Relaxed crystal structures

Cs2PbF6 (Fm-3m), relaxed in r2SCAN:
{"group": "Fm-3m", "cell": {"a": 9.245}, "sites": [["Cs", "8c", 0.25, 0.25, 0.25], ["Pb", "4a", 0, 0, 0], ["F", "24e", 0.2244, 0, 0]]}

Tl2SnF6 (Fm-3m), relaxed in r2SCAN:
{"group": "Fm-3m", "cell": {"a": 8.68}, "sites": [["Tl", "8c", 0.25, 0.25, 0.25], ["Sn", "4a", 0, 0, 0], ["F", "24e", 0.2274, 0, 0]]}

Cs2ZrF6 (Fm-3m), relaxed in PBEsol:
{"group": "Fm-3m", "cell": {"a": 9.204}, "sites": [["Cs", "8c", 0.25, 0.25, 0.25], ["Zr", "4a", 0, 0, 0], ["F", "24e", 0.2181, 0, 0]]}
